Relaxed structures: Fm-3m SnF3(111) on P42/nmc HfO2(101)

2 cells of SnF3(111) on 3 of HfO2(101), with [1-10] along [10-1]; the film is strained by +2.0% and +0.5% in the plane and −2.6% along its normal. The learned potential PET-MAD placed the film on the substrate, for up to three pairs of terminations. DFT then relaxed up to 6 Å on each side of the interface, with the rest of the substrate held and the rest of the film rigid, and the same atoms of each slab alone.

The interface (48 F, 42 Hf, 84 O and 16 Sn atoms), relaxed in r2SCAN+rVV10:
190
Lattice="0 6.265 0 -10.6927 0 0 0 0 51.2" pbc="T T F"
O -8.926 5.683 6.765
O -5.362 5.683 6.765
O -1.798 5.683 6.765
O -7.128 2.238 6.968
O -3.564 2.238 6.968
O 0 2.238 6.968
Hf -8.917 1.302 7.599
Hf -5.352 1.302 7.599
Hf -1.788 1.302 7.599
Hf -10.681 4.524 7.696
Hf -7.116 4.524 7.696
Hf -3.552 4.524 7.696
O -8.907 3.644 8.28
O -5.343 3.644 8.28
O -1.778 3.644 8.28
O -7.134 0.114 8.525
O -3.57 0.114 8.525
O -0.006 0.114 8.525
O -8.915 1.509 9.666
O -5.35 1.509 9.666
O -1.786 1.509 9.666
O -10.691 4.261 9.929
O -7.126 4.261 9.929
O -3.562 4.261 9.929
Hf -8.911 3.38 10.525
Hf -5.347 3.38 10.525
Hf -1.783 3.38 10.525
Hf -10.692 0.277 10.569
Hf -7.127 0.277 10.569
Hf -3.563 0.277 10.569
O -8.91 5.679 11.152
O -5.346 5.679 11.152
O -1.782 5.679 11.152
O -7.128 2.149 11.419
O -3.564 2.149 11.419
O 0 2.149 11.419
O -8.911 3.565 12.609
O -5.346 3.565 12.609
O -1.782 3.565 12.609
O -7.128 0.022 12.893
O -3.564 0.022 12.893
O 0 0.022 12.893
Hf -7.128 2.3 13.484
Hf -3.564 2.3 13.484
Hf 0 2.3 13.484
Hf -8.911 5.433 13.484
Hf -5.346 5.433 13.484
Hf -1.782 5.433 13.484
O -8.911 1.446 14.075
O -5.346 1.446 14.075
O -1.782 1.446 14.075
O -7.128 4.168 14.359
O -3.564 4.168 14.359
O 0 4.168 14.359
O -8.911 5.593 15.54
O -5.346 5.593 15.54
O -1.782 5.593 15.54
O -7.128 2.05 15.825
O -3.564 2.05 15.825
O 0 2.05 15.825
Hf -8.911 1.196 16.415
Hf -5.346 1.196 16.415
Hf -1.782 1.196 16.415
Hf -7.128 4.328 16.415
Hf -3.564 4.328 16.415
Hf 0 4.328 16.415
O -8.911 3.474 17.006
O -5.346 3.474 17.006
O -1.782 3.474 17.006
O -7.128 6.196 17.29
O -3.564 6.196 17.29
O 0 6.196 17.29
O -8.911 1.356 18.471
O -5.346 1.356 18.471
O -1.782 1.356 18.471
O -7.128 4.077 18.756
O -3.564 4.077 18.756
O 0 4.077 18.756
Hf -7.128 0.091 19.346
Hf -3.564 0.091 19.346
Hf 0 0.091 19.346
Hf -8.911 3.223 19.346
Hf -5.346 3.223 19.346
Hf -1.782 3.223 19.346
O -8.911 5.502 19.937
O -5.346 5.502 19.937
O -1.782 5.502 19.937
O -7.128 1.959 20.221
O -3.564 1.959 20.221
O 0 1.959 20.221
O -8.903 3.356 21.378
O -5.285 3.412 21.434
O -1.878 3.416 21.43
O -7.103 6.044 21.685
O -0.011 6.045 21.703
O -3.575 6.18 21.736
Hf -7.168 2.061 22.247
Hf -10.623 2.022 22.275
Hf -3.553 2.223 22.276
Hf -8.896 5.215 22.314
Hf -1.804 5.279 22.337
Hf -5.338 5.273 22.359
O -8.881 1.174 22.767
O -5.367 1.317 22.942
O -1.754 1.27 22.912
O -10.641 3.849 23.156
O -7.219 3.842 23.197
O -3.576 4.168 23.247
O -8.943 5.386 24.338
O -1.494 5.431 24.41
O -5.766 5.504 24.372
O -3.518 2.007 24.463
O -10.592 1.656 24.766
O -7.218 1.73 24.913
Hf -5.236 1.099 25.124
Hf -1.862 1.077 25.152
Hf -7.123 4.012 25.249
Hf -10.649 4.05 25.18
Hf -3.487 4.162 25.312
Hf -8.911 0.781 25.589
O -5.259 3.261 25.666
O -3.608 6.152 25.688
O -1.738 3.178 25.754
O -8.982 3.264 26.088
O -10.287 5.646 26.493
O -7.567 5.568 26.49
F -5.559 1.05 27.236
F -1.729 0.658 27.284
F -3.365 4.34 27.536
F -8.544 1.256 27.737
F -6.864 3.339 27.762
Sn -8.933 4.699 27.898
F -0.801 3.99 28.288
Sn -2.073 5.426 28.619
Sn -6.774 1.631 28.724
F -3.597 0.232 29.216
F -6.703 6.08 29.382
F -0.679 0.046 29.721
F -5.376 2.423 29.809
F -8.083 2.056 30.17
F -2.643 4.376 30.229
Sn -4.834 4.854 30.711
Sn -10.318 1.827 30.811
F -1.714 1.787 32.041
F -7.061 4.919 32.041
F -9.431 0.112 32.069
F -4.094 0.412 32.067
F -4.085 3.244 32.069
F -9.441 3.545 32.067
Sn -3.301 1.821 33.21
Sn -8.648 4.953 33.21
F -7.862 0.098 34.358
F -2.511 0.4 34.351
F -4.89 1.854 34.378
F -2.515 3.231 34.358
F -7.858 3.533 34.351
F -10.236 4.986 34.378
Sn -6.866 1.821 35.652
Sn -1.52 4.954 35.652
F -8.843 1.787 36.925
F -3.497 4.919 36.925
F -5.867 0.112 36.953
F -0.53 0.412 36.951
F -0.52 3.244 36.953
F -5.876 3.545 36.951
Sn -10.43 1.821 38.094
Sn -5.083 4.953 38.094
F -4.297 0.098 39.242
F -9.64 0.4 39.235
F -9.644 3.231 39.242
F -4.294 3.533 39.235
F -1.325 1.854 39.262
F -6.672 4.986 39.262
Sn -8.607 5.038 40.512
Sn -3.334 1.784 40.636
F -7.291 0.811 40.698
F -0.298 4.753 41.151
F -6.785 3.514 41.413
F -2.525 6.193 41.708
F -9.111 2.246 42.245
F -2.442 3.367 42.181
F -5.158 1.449 42.421
Sn -7.064 1.834 42.354
Sn -1.381 4.937 42.764
F -0.139 0.261 43.153
F -7.887 0.305 43.346
F -0.12 3.683 43.734
F -7.38 2.747 44.082
Sn -9.673 1.784 44.262
F -2.325 5.26 44.386

The strained slab of Fm-3m SnF3(111) alone (48 F and 16 Sn atoms), relaxed in r2SCAN+rVV10:
64
Lattice="0 6.265 0 -10.6927 0 0 0 0 30.72" pbc="T T F"
F -6.101 1.49 6.671
Sn -9.365 4.951 6.84
F -0.976 4.125 6.946
F -8.348 2.997 7.326
F -0.432 0.234 7.809
F -8.172 0.157 7.966
Sn -7.018 1.815 8.302
F -3.199 5.391 8.641
Sn -1.305 4.951 8.712
F -6.016 3.445 8.814
F -9.965 4.471 8.826
F -5.812 0.62 9.359
F -1.627 3.238 9.563
F -8.109 2.009 9.908
Sn -5.054 5.017 10.395
F -1.066 5.912 10.397
Sn -10.477 1.733 10.519
F -1.718 1.79 11.736
F -7.064 4.922 11.736
F -9.435 0.115 11.764
F -4.098 0.415 11.762
F -4.088 3.248 11.764
F -9.444 3.548 11.762
Sn -3.305 1.824 12.906
Sn -8.652 4.956 12.906
F -2.515 0.404 14.046
F -7.862 3.536 14.046
F -7.865 0.102 14.053
F -4.894 1.857 14.073
F -2.519 3.234 14.053
F -10.24 4.99 14.073
Sn -6.87 1.825 15.348
Sn -1.524 4.957 15.348
F -5.87 0.115 16.649
F -0.534 0.415 16.646
F -8.847 1.79 16.62
F -0.524 3.248 16.649
F -5.88 3.548 16.646
F -3.5 4.922 16.62
Sn -10.434 1.824 17.79
Sn -5.087 4.956 17.79
F -4.301 0.102 18.937
F -9.644 0.404 18.93
F -9.648 3.234 18.937
F -4.298 3.536 18.93
F -1.329 1.857 18.957
F -6.676 4.99 18.957
Sn -8.611 5.042 20.207
Sn -3.338 1.788 20.332
F -7.295 0.814 20.393
F -0.302 4.757 20.847
F -6.789 3.517 21.109
F -2.529 6.197 21.404
F -9.114 2.249 21.941
F -2.446 3.37 21.877
Sn -7.068 1.837 22.05
F -5.161 1.453 22.116
Sn -1.384 4.941 22.46
F -0.142 0.264 22.849
F -7.891 0.308 23.041
F -0.124 3.687 23.43
F -7.384 2.75 23.777
Sn -9.676 1.787 23.957
F -2.328 5.263 24.081
